Relaxed point defects in Al2SbAs (Pmn21)

Each is one defect in a periodic cell, named by the atoms that it adds and removes. Nearby atoms may have rearranged, and its site needn't be the most stable one. Unless it was free, the lattice is the bulk crystal's, which may come from another functional.

One interstitial As atom (Al24As13Sb12, charge -2, atomic moments summing to 0.5 μB), loosely relaxed in r2SCAN+rVV10:
49
Lattice="0 7.2312 -6.852 0 7.2312 6.852 12.4859 0 0" pbc="T T T"
Sb 0.119 7.739 -4.263
Sb 4.046 7.732 -4.254
Sb 8.326 7.997 -4.247
Al 6.244 6.589 -3.457
Al 10.408 6.586 -3.459
Al 2.079 6.229 -3.427
Al 8.318 10.585 -3.365
Al 8.316 3.425 -3.175
Al 0.231 10.129 -3.175
Al 3.918 10.123 -3.173
Sb 2.079 6.514 -0.788
Sb 6.258 6.619 -0.813
Sb 10.394 6.608 -0.816
As 8.323 10.38 -0.84
As 4.219 3.081 -0.727
As 8.321 3.144 -0.707
As 12.43 3.075 -0.737
As 0.025 10.268 -0.697
As 4.129 10.274 -0.7
Al 12.483 0.717 -0.059
Al 4.166 0.724 -0.049
Al 8.326 0.761 -0.047
Al 0.007 7.927 0.017
Al 4.155 7.933 0.016
Al 8.328 8.065 0.049
Al 6.258 11.375 0.144
Al 10.386 11.373 0.147
Al 2.078 4.027 0.157
Al 2.078 11.301 0.235
Al 6.292 4.201 0.37
Al 10.369 4.185 0.354
As 8.317 5.471 1.976
Sb 4.269 7.767 2.649
Sb 12.39 7.756 2.649
As 2.076 4.121 2.655
Sb 8.337 8.264 2.694
As 2.082 11.138 2.713
As 6.198 11.481 2.658
As 10.442 11.476 2.66
As 5.906 3.855 2.806
As 10.728 3.857 2.799
Al 6.381 6.28 3.308
Al 10.263 6.285 3.299
Al 2.089 6.455 3.394
Al 4.234 10.242 3.634
Al 12.412 10.235 3.628
Sb 2.086 6.53 6.041
Sb 6.263 6.587 5.969
Sb 10.385 6.58 5.964

One interstitial Sb atom (Al24As12Sb13, charge +1), loosely relaxed in r2SCAN+rVV10:
49
Lattice="0 7.2312 -6.852 0 7.2312 6.852 12.4859 0 0" pbc="T T T"
Sb 4.058 7.942 -4.262
Sb 0.041 7.738 -4.164
Sb 8.3 7.852 -4.245
Al 6.128 6.578 -3.521
Al 2.113 6.385 -3.389
Al 10.36 6.456 -3.437
Al 8.44 10.309 -3.276
Al 0.213 10.149 -3.164
Al 4.188 10.34 -3.182
Sb 6.166 6.588 -0.913
Sb 2.097 6.562 -0.762
As 8.412 10.454 -0.806
As 0.11 3.06 -0.707
As 4.24 3.106 -0.741
As 8.416 3.112 -0.728
Sb 10.473 6.595 -0.747
As 0.089 10.311 -0.692
As 4.22 10.31 -0.704
Al 8.223 8.095 -0.301
Al 0.047 0.728 0.049
Al 4.18 0.77 -0.043
Al 8.351 0.762 -0.041
Al 4.165 7.978 0.045
Al 0.062 7.994 0.06
Al 10.533 4.049 0.227
Al 2.169 4.109 0.223
Al 6.332 4.16 0.174
Al 2.157 11.343 0.237
Al 6.286 11.362 0.198
Al 10.5 11.367 0.204
Sb 8.603 6.129 1.734
Sb 7.371 8.546 2.247
As 10.652 3.853 2.727
As 2.143 4.129 2.715
As 6.302 4.094 2.677
Sb 3.954 7.831 2.673
Sb 12.358 7.874 2.673
As 2.13 11.297 2.712
As 10.486 11.359 2.696
As 6.236 11.478 2.686
Al 6.057 6.457 3.436
Al 10.53 6.205 3.492
Al 1.908 6.44 3.484
Al 4.208 10.312 3.629
Al 0.055 10.313 3.671
Al 8.395 10.497 3.66
Sb 6.27 6.605 6.044
Sb 2.105 6.559 6.101
Sb 10.438 6.596 6.077

One interstitial Sb atom (Al24As12Sb13, charge +3), relaxed in r2SCAN+rVV10:
49
Lattice="0 7.2312 -6.852 0 7.2312 6.852 12.4859 0 0" pbc="T T T"
Sb 0.003 7.856 -4.194
Sb 4.173 7.875 -4.192
Sb 8.328 7.869 -4.234
Al 6.26 6.458 -3.514
Al 10.388 6.452 -3.509
Al 2.085 6.469 -3.434
Al 8.326 10.314 -3.261
Al 0.063 10.301 -3.207
Al 4.099 10.311 -3.203
As 0.114 3.025 -0.787
As 4.043 3.016 -0.794
As 8.322 3.095 -0.785
Sb 2.078 6.575 -0.805
Sb 6.184 6.6 -0.839
Sb 10.469 6.597 -0.841
As 8.318 10.481 -0.791
As 4.155 10.326 -0.738
As 12.477 10.326 -0.737
Al 8.332 8.186 -0.111
Al 0.038 0.715 0.02
Al 4.134 0.71 0.019
Al 8.329 0.728 -0.005
Al 0.057 8.017 0.041
Al 4.098 8.016 0.045
Al 6.047 3.991 0.114
Al 10.599 3.998 0.12
Al 2.083 4.144 0.217
Al 2.077 11.346 0.194
Al 6.2 11.386 0.178
Al 10.436 11.393 0.175
Sb 8.312 5.557 1.018
Sb 0.042 7.872 2.646
Sb 4.142 7.866 2.644
As 2.087 4.135 2.686
As 6.219 4.123 2.651
As 10.433 4.123 2.658
Sb 8.337 7.931 2.677
As 6.204 11.349 2.658
As 10.439 11.345 2.655
As 2.081 11.377 2.665
Al 2.089 6.459 3.449
Al 6.186 6.492 3.463
Al 10.483 6.494 3.46
Al 0.042 10.327 3.59
Al 4.119 10.321 3.586
Al 8.322 10.525 3.588
Sb 2.087 6.549 6.071
Sb 6.232 6.61 6.075
Sb 10.429 6.617 6.07

One interstitial Sb atom (Al24As12Sb13, charge -1), relaxed in r2SCAN+rVV10:
49
Lattice="0 7.2312 -6.852 0 7.2312 6.852 12.4859 0 0" pbc="T T T"
Sb 8.132 7.648 -4.185
Sb 0.142 7.793 -4.189
Sb 4.2 7.831 -4.236
Al 10.407 6.506 -3.52
Al 6.095 6.259 -3.383
Al 2.177 6.407 -3.408
Al 0.095 10.358 -3.264
Al 4.225 10.259 -3.218
Al 7.951 10.145 -3.092
Sb 10.321 6.633 -0.888
As 8.264 3.11 -0.825
As 12.466 3.102 -0.786
Sb 6.129 6.543 -0.766
Sb 2.007 6.565 -0.77
As 12.425 10.335 -0.785
As 4.087 3.041 -0.744
As 4.104 10.281 -0.735
As 8.206 10.302 -0.66
Al 4.084 0.695 -0.029
Al 8.24 0.802 0.033
Al 12.444 0.774 0.034
Al 8.232 7.937 -0.026
Al 4.074 7.953 0.045
Al 12.399 7.996 -0.028
Al 6.183 4.061 0.149
Al 10.4 4.184 0.137
Al 2.033 4.102 0.224
Al 6.136 11.342 0.221
Al 2.021 11.352 0.161
Al 10.352 11.356 0.153
As 11.62 5.087 2.292
Sb 10.11 2.865 2.414
Sb 8.28 7.822 2.605
Sb 0.099 8.094 2.614
As 2.233 4.018 2.7
As 6.166 4.127 2.651
Sb 4.101 7.74 2.666
As 6.136 11.203 2.687
As 2.131 11.356 2.651
As 10.356 11.36 2.654
Al 1.959 6.362 3.379
Al 6.225 6.429 3.437
Al 10.477 6.765 3.506
Al 4.082 10.18 3.628
Al 8.262 10.285 3.564
Al 0.029 10.479 3.603
Sb 1.985 6.566 6.021
Sb 6.196 6.565 6.063
Sb 10.33 6.635 6.123

One interstitial Sb atom (Al24As12Sb13, charge -3), relaxed in r2SCAN+rVV10:
49
Lattice="0 7.2312 -6.852 0 7.2312 6.852 12.4859 0 0" pbc="T T T"
Sb 0.156 7.82 -4.252
Sb 4.019 7.811 -4.253
Sb 8.331 8.035 -4.298
Al 6.224 6.681 -3.476
Al 10.436 6.678 -3.476
Al 2.085 6.265 -3.433
Al 8.322 10.569 -3.369
Al 8.334 3.557 -3.218
Al 3.875 10.198 -3.155
Al 0.279 10.199 -3.148
As 8.324 3.143 -0.766
As 12.446 3.063 -0.753
Sb 2.077 6.519 -0.791
Sb 6.25 6.608 -0.836
Sb 10.392 6.603 -0.835
As 8.324 10.329 -0.825
As 4.198 3.067 -0.747
As 0.042 10.268 -0.677
As 4.116 10.272 -0.686
Al 8.326 0.771 -0.112
Al 0.011 0.718 -0.047
Al 4.155 0.72 -0.044
Al 4.163 7.928 0.007
Al 12.481 7.922 0.01
Al 2.075 4.035 0.149
Al 6.264 11.355 0.148
Al 10.382 11.361 0.144
Al 8.318 8.007 0.173
Al 2.081 11.304 0.254
Al 6.251 4.142 0.359
Al 10.403 4.137 0.355
Sb 8.318 5.434 1.802
As 2.074 4.196 2.634
Sb 4.264 7.813 2.644
Sb 12.376 7.806 2.646
As 10.478 11.575 2.647
As 2.087 11.172 2.726
As 6.179 11.575 2.654
As 5.861 3.887 2.843
As 10.776 3.885 2.846
Sb 8.314 8.398 2.836
Al 6.373 6.362 3.345
Al 10.26 6.361 3.341
Al 2.08 6.516 3.385
Al 4.254 10.286 3.616
Al 12.403 10.282 3.613
Sb 2.084 6.524 6.036
Sb 6.246 6.571 5.996
Sb 10.401 6.571 5.99

One interstitial Sb atom (Al24As12Sb13, charge +2, atomic moments summing to 0.5 μB), loosely relaxed in r2SCAN+rVV10:
49
Lattice="0 7.2312 -6.852 0 7.2312 6.852 12.4859 0 0" pbc="T T T"
Sb 4.15 7.843 -4.191
Sb 0.035 7.87 -4.235
Sb 8.341 7.883 -4.248
Al 6.268 6.473 -3.515
Al 10.431 6.486 -3.541
Al 2.078 6.442 -3.426
Al 8.272 10.33 -3.262
Al 0.031 10.308 -3.217
Al 4.024 10.259 -3.14
Sb 10.554 6.649 -0.912
As 0.081 3.037 -0.791
As 4.069 3.037 -0.779
As 8.319 3.125 -0.777
Sb 2.134 6.565 -0.796
Sb 6.237 6.617 -0.84
As 8.308 10.442 -0.788
As 4.129 10.308 -0.686
As 12.479 10.353 -0.744
Al 8.432 8.121 -0.126
Al 0.057 0.725 -0.012
Al 4.154 0.723 0.019
Al 8.351 0.751 -0.02
Al 0.107 8.029 -0.011
Al 10.579 4.122 0.085
Al 4.15 7.991 0.063
Al 6.053 4.025 0.201
Al 2.071 4.127 0.21
Al 2.068 11.36 0.211
Al 6.203 11.379 0.17
Al 10.414 11.39 0.162
Sb 8.258 5.509 1.089
As 10.405 4.125 2.649
Sb 0.034 7.865 2.611
As 10.424 11.36 2.647
As 2.053 4.127 2.686
As 6.082 4.053 2.742
Sb 4.163 7.852 2.664
Sb 8.332 7.94 2.663
As 2.064 11.353 2.679
As 6.198 11.361 2.655
Al 2.085 6.456 3.435
Al 10.468 6.496 3.44
Al 6.195 6.44 3.457
Al 0.017 10.311 3.589
Al 4.124 10.318 3.596
Al 8.308 10.523 3.596
Sb 2.113 6.556 6.058
Sb 6.254 6.613 6.074
Sb 10.442 6.619 6.056

One interstitial Sb atom (Al24As12Sb13, charge -2, atomic moments summing to 0.4 μB), loosely relaxed in r2SCAN+rVV10:
49
Lattice="0 7.2312 -6.852 0 7.2312 6.852 12.4859 0 0" pbc="T T T"
Sb 0.14 7.78 -4.258
Sb 4.026 7.771 -4.255
Sb 8.329 8.02 -4.27
Al 6.231 6.644 -3.476
Al 10.425 6.638 -3.477
Al 2.08 6.251 -3.424
Al 8.32 10.553 -3.323
Al 8.323 3.513 -3.188
Al 0.251 10.16 -3.165
Al 3.901 10.155 -3.167
As 12.459 3.072 -0.755
Sb 2.078 6.528 -0.787
Sb 6.245 6.638 -0.835
Sb 10.402 6.625 -0.837
As 8.325 10.381 -0.815
As 4.189 3.076 -0.746
As 8.322 3.175 -0.728
As 0.033 10.283 -0.693
As 4.124 10.291 -0.699
Al 8.327 0.795 -0.076
Al 0.016 0.727 -0.047
Al 4.149 0.729 -0.042
Al 0.005 7.941 0.007
Al 4.154 7.95 0.002
Al 8.325 8.066 0.092
Al 2.077 4.051 0.164
Al 2.08 11.314 0.241
Al 6.252 11.375 0.154
Al 10.395 11.378 0.154
Al 6.219 4.184 0.326
Al 10.437 4.171 0.318
Sb 8.321 5.52 1.84
Sb 4.249 7.815 2.636
Sb 12.402 7.804 2.639
As 2.075 4.165 2.654
As 2.083 11.168 2.713
As 6.188 11.532 2.66
As 10.457 11.527 2.658
As 5.89 3.879 2.811
As 10.747 3.879 2.809
Sb 8.327 8.336 2.767
Al 6.307 6.332 3.373
Al 10.331 6.336 3.366
Al 2.086 6.495 3.39
Al 4.235 10.279 3.62
Al 12.415 10.272 3.615
Sb 2.084 6.532 6.036
Sb 6.254 6.597 6.012
Sb 10.394 6.593 6.005

One interstitial Al atom (Al25As12Sb12, charge +3), relaxed in r2SCAN+rVV10:
49
Lattice="0 7.2312 -6.852 0 7.2312 6.852 12.4859 0 0" pbc="T T T"
Sb 0.076 7.835 -4.151
Sb 4.191 7.858 -4.226
Sb 8.271 7.856 -4.184
Al 6.157 6.332 -3.41
Al 2.209 6.355 -3.418
Al 10.406 6.419 -3.394
Al 0.067 10.339 -3.167
Al 4.162 10.315 -3.209
Al 8.244 10.352 -3.175
Sb 2.058 6.585 -0.805
Sb 6.267 6.584 -0.802
Sb 10.399 6.697 -0.787
As 0.005 3.117 -0.721
As 4.171 3.113 -0.736
As 8.354 3.083 -0.713
As 0.003 10.346 -0.704
As 4.164 10.303 -0.739
As 8.323 10.366 -0.709
Al 0.078 0.741 -0.082
Al 8.198 0.702 -0.095
Al 4.147 0.792 0.001
Al 0.026 8.013 0.023
Al 4.153 7.967 -0.024
Al 8.294 8.033 0.007
Al 10.419 4.248 0.116
Al 2.103 4.134 0.212
Al 6.245 4.128 0.207
Al 2.103 11.318 0.215
Al 6.22 11.325 0.213
Al 10.414 11.335 0.236
Al 10.415 1.674 1.407
Sb 4.163 7.837 2.606
Sb 8.307 7.812 2.633
Sb 0.021 7.851 2.648
As 10.398 4.02 2.685
As 2.095 4.108 2.69
As 6.216 4.109 2.681
As 2.088 11.288 2.694
As 6.256 11.267 2.695
As 10.41 11.332 2.711
Al 2.093 6.445 3.421
Al 6.219 6.439 3.404
Al 10.421 6.495 3.402
Al 0 10.312 3.631
Al 4.161 10.267 3.637
Al 8.356 10.273 3.63
Sb 6.144 6.535 6.042
Sb 2.133 6.543 6.062
Sb 10.387 6.578 6.082

One interstitial Al atom (Al25As12Sb12, charge +1), loosely relaxed in r2SCAN+rVV10:
49
Lattice="0 7.2312 -6.852 0 7.2312 6.852 12.4859 0 0" pbc="T T T"
Sb 4.162 7.886 -4.163
Sb 8.323 7.877 -4.185
Sb 12.483 7.874 -4.169
Al 2.079 6.486 -3.39
Al 6.24 6.486 -3.412
Al 10.401 6.481 -3.412
Al 0.038 10.323 -3.169
Al 4.126 10.333 -3.164
Al 8.326 10.331 -3.194
Sb 2.079 6.573 -0.756
Sb 6.227 6.584 -0.759
Sb 10.422 6.588 -0.763
As 4.106 3.047 -0.725
As 0.053 3.052 -0.718
As 8.321 3.1 -0.706
As 4.157 10.315 -0.684
As 12.482 10.312 -0.687
As 8.319 10.384 -0.709
Al 0.026 0.725 0.046
Al 4.145 0.724 0.049
Al 8.328 0.743 0.029
Al 0.019 7.978 0.048
Al 4.139 7.979 0.046
Al 8.324 8.051 -0.004
Al 2.082 4.124 0.24
Al 6.152 4.068 0.181
Al 10.493 4.075 0.181
Al 2.078 11.341 0.24
Al 6.222 11.367 0.235
Al 10.418 11.368 0.233
Al 8.316 5.452 1.269
As 2.085 4.143 2.723
As 6.231 4.146 2.711
As 10.418 4.144 2.71
Sb 0.022 7.881 2.678
Sb 4.149 7.88 2.672
Sb 8.33 7.907 2.699
As 2.077 11.382 2.721
As 6.221 11.375 2.723
As 10.417 11.371 2.722
Al 2.086 6.475 3.472
Al 6.208 6.504 3.493
Al 10.447 6.501 3.49
Al 0.019 10.34 3.648
Al 4.138 10.336 3.645
Al 8.318 10.418 3.66
Sb 2.088 6.555 6.104
Sb 6.237 6.595 6.116
Sb 10.421 6.597 6.113

One interstitial Al atom (Al25As12Sb12, charge +2, atomic moments summing to 0.4 μB), loosely relaxed in r2SCAN+rVV10:
49
Lattice="0 7.2312 -6.852 0 7.2312 6.852 12.4859 0 0" pbc="T T T"
Sb 4.172 7.871 -4.159
Sb 8.324 7.859 -4.176
Sb 12.47 7.868 -4.159
Al 2.079 6.483 -3.391
Al 6.252 6.462 -3.406
Al 10.39 6.454 -3.407
Al 0.03 10.319 -3.179
Al 4.129 10.322 -3.174
Al 8.319 10.301 -3.187
Sb 2.071 6.584 -0.761
As 0.068 3.051 -0.721
As 4.104 3.054 -0.723
As 8.327 3.099 -0.699
Sb 6.235 6.585 -0.742
Sb 10.404 6.579 -0.742
As 4.167 10.32 -0.694
As 12.475 10.325 -0.698
As 8.322 10.404 -0.711
Al 8.319 0.739 0.044
Al 8.32 8.085 -0.013
Al 0.017 0.725 0.054
Al 4.146 0.729 0.054
Al 0.014 7.993 0.054
Al 4.13 7.987 0.053
Al 6.15 4.049 0.178
Al 10.51 4.044 0.17
Al 2.085 4.142 0.247
Al 2.083 11.346 0.232
Al 6.22 11.372 0.236
Al 10.422 11.38 0.233
Al 8.325 5.511 1.242
As 2.08 4.136 2.726
As 6.264 4.149 2.699
As 10.367 4.16 2.686
Sb 0.039 7.878 2.676
Sb 4.149 7.874 2.674
Sb 8.335 7.899 2.69
As 10.421 11.35 2.721
As 2.079 11.38 2.715
As 6.22 11.357 2.724
Al 2.091 6.466 3.482
Al 6.203 6.502 3.496
Al 10.464 6.512 3.493
Al 0.027 10.333 3.646
Al 4.133 10.331 3.645
Al 8.317 10.439 3.661
Sb 2.082 6.567 6.111
Sb 6.236 6.596 6.115
Sb 10.411 6.607 6.111

Sb in place of one Al atom (Al47As24Sb25, charge +2), loosely relaxed in r2SCAN+rVV10:
96
Lattice="12.4859 -7.2312 0 12.4859 7.2312 0 0 -7.2312 13.704" pbc="T T T"
Sb 12.483 -6.547 0.045
Al 8.317 0.731 0.019
Al 12.484 0.728 0.025
Al 16.652 0.731 0.019
Al 4.223 0.795 0.05
Al 20.747 0.795 0.05
Al 6.23 -3.113 0.225
Al 10.342 -3.08 0.245
Al 14.629 -3.079 0.245
Al 18.741 -3.112 0.225
Al 10.412 4.034 0.251
Al 14.559 4.034 0.251
As 6.241 -3.079 2.71
As 10.393 -3.071 2.722
As 14.579 -3.071 2.722
As 18.731 -3.08 2.71
Sb 4.174 0.673 2.668
Sb 8.324 0.651 2.653
Sb 12.488 0.66 2.66
Sb 16.651 0.651 2.653
Sb 20.799 0.673 2.668
As 10.406 4.123 2.723
As 14.567 4.123 2.723
Sb 12.487 -6.609 2.847
Al 6.253 -0.74 3.443
Al 10.406 -0.72 3.449
Al 14.568 -0.72 3.449
Al 18.721 -0.74 3.443
Al 2.16 -0.785 3.455
Al 22.815 -0.784 3.454
Al 4.176 -4.127 3.646
Al 20.796 -4.127 3.645
Al 8.313 -4.098 3.659
Al 16.659 -4.098 3.66
Al 12.486 -4.033 3.654
Al 12.486 3.106 3.668
Sb 10.404 -7.883 6.088
Sb 14.568 -7.883 6.089
As 4.166 -4.153 6.131
As 8.318 -4.151 6.141
As 16.654 -4.15 6.141
As 20.806 -4.153 6.131
As 12.486 -4.149 6.136
Sb 6.241 -0.658 6.077
Sb 10.402 -0.655 6.089
Sb 14.569 -0.655 6.09
Sb 18.731 -0.658 6.077
As 12.486 3.076 6.153
Al 8.315 -6.492 6.862
Al 12.486 -6.491 6.869
Al 16.657 -6.492 6.862
Al 8.318 0.736 6.855
Al 12.486 0.729 6.862
Al 16.654 0.736 6.855
Al 2.087 -3.127 7.055
Al 6.239 -3.118 7.064
Al 10.396 -3.121 7.057
Al 14.575 -3.122 7.057
Al 18.733 -3.117 7.064
Al 22.884 -3.127 7.055
Sb 4.175 -6.564 9.5
Sb 8.321 -6.573 9.501
Sb 12.485 -6.568 9.505
Sb 16.649 -6.573 9.501
Sb 20.796 -6.564 9.5
Sb 12.486 0.665 9.525
As 10.398 -10.296 9.551
As 14.573 -10.296 9.55
As 6.243 -3.076 9.557
As 10.404 -3.087 9.553
As 14.567 -3.086 9.553
As 18.728 -3.076 9.557
Al 10.397 -0.733 10.208
Al 14.575 -0.733 10.209
Al 6.246 -7.967 10.281
Al 10.402 -7.954 10.279
Al 14.568 -7.955 10.279
Al 18.725 -7.966 10.28
Al 12.485 -11.32 10.43
Al 4.164 -4.102 10.476
Al 8.318 -4.113 10.476
Al 12.486 -4.106 10.481
Al 16.653 -4.113 10.476
Al 20.806 -4.102 10.475
Sb 2.233 -7.958 12.893
Sb 22.735 -7.959 12.892
Sb 6.236 -7.894 12.923
Sb 10.405 -7.877 12.92
Sb 14.564 -7.876 12.92
Sb 18.733 -7.893 12.922
As 8.31 -11.358 12.972
As 16.66 -11.358 12.972
As 12.486 -11.258 12.971
As 12.485 -4.159 12.98
As 16.646 -4.15 12.975
As 8.324 -4.15 12.975

Al in place of one As atom (Al49As23Sb24, charge -2), relaxed in r2SCAN+rVV10:
96
Lattice="12.4859 -7.2312 0 12.4859 7.2312 0 0 -7.2312 13.704" pbc="T T T"
Al 12.486 -6.506 0.02
Al 4.159 0.732 0.039
Al 8.321 0.72 0.043
Al 12.487 0.724 0.03
Al 16.651 0.72 0.043
Al 20.813 0.731 0.039
Al 6.249 -3.123 0.223
Al 10.385 -3.113 0.192
Al 14.588 -3.113 0.192
Al 18.724 -3.123 0.223
Al 10.41 4.11 0.214
Al 14.563 4.11 0.214
Sb 12.487 -6.554 2.635
As 10.381 -3.078 2.649
As 14.592 -3.078 2.649
As 6.241 -3.075 2.714
As 18.732 -3.074 2.714
Sb 12.487 0.638 2.675
Sb 4.158 0.657 2.679
Sb 8.333 0.653 2.681
Sb 16.641 0.653 2.68
Sb 20.814 0.658 2.679
As 10.413 4.161 2.71
As 14.56 4.16 2.709
Al 10.404 -0.766 3.471
Al 14.57 -0.767 3.471
Al 2.057 -0.723 3.462
Al 6.241 -0.731 3.459
Al 18.732 -0.731 3.459
Al 22.916 -0.723 3.462
Al 4.156 -4.104 3.644
Al 12.486 -4.07 3.638
Al 20.817 -4.104 3.644
Al 12.486 3.108 3.649
Al 8.333 -4.096 3.651
Al 16.64 -4.096 3.65
Sb 10.42 -7.925 6.101
Sb 14.554 -7.926 6.101
As 4.159 -4.149 6.133
As 8.269 -4.14 6.141
Al 12.487 -4.085 6.119
As 16.705 -4.14 6.141
As 20.815 -4.149 6.133
Sb 6.232 -0.652 6.099
Sb 10.37 -0.684 6.111
Sb 14.604 -0.684 6.111
Sb 18.743 -0.653 6.099
As 12.487 3.04 6.145
Al 8.351 -6.488 6.846
Al 16.623 -6.489 6.846
Al 12.487 -6.449 6.822
Al 8.324 0.748 6.837
Al 12.487 0.678 6.845
Al 16.651 0.747 6.837
Al 10.39 -3.183 7.106
Al 14.584 -3.183 7.106
Al 2.084 -3.142 7.054
Al 6.221 -3.122 7.054
Al 18.753 -3.123 7.054
Al 22.889 -3.142 7.054
Sb 4.173 -6.572 9.49
Sb 8.331 -6.563 9.502
Sb 12.487 -6.594 9.488
Sb 16.643 -6.563 9.502
Sb 20.8 -6.572 9.491
Sb 12.487 0.639 9.502
As 10.404 -10.31 9.559
As 14.569 -10.31 9.559
As 6.24 -3.072 9.558
As 10.368 -3.065 9.616
As 14.605 -3.065 9.615
As 18.733 -3.072 9.558
Al 6.255 -7.957 10.29
Al 10.416 -7.957 10.289
Al 14.559 -7.956 10.288
Al 18.719 -7.958 10.291
Al 10.389 -0.732 10.304
Al 14.585 -0.732 10.304
Al 12.487 -11.356 10.482
Al 4.167 -4.114 10.48
Al 8.316 -4.103 10.521
Al 12.486 -4.118 10.464
Al 16.658 -4.103 10.521
Al 20.806 -4.114 10.481
Sb 2.085 -7.882 12.937
Sb 6.239 -7.889 12.939
Sb 10.4 -7.884 12.926
Sb 14.573 -7.884 12.926
Sb 18.734 -7.889 12.94
Sb 22.888 -7.882 12.937
As 8.315 -11.397 12.972
As 12.486 -11.385 12.976
As 16.658 -11.397 12.971
As 8.315 -4.168 13.016
As 12.486 -4.165 12.982
As 16.658 -4.167 13.015
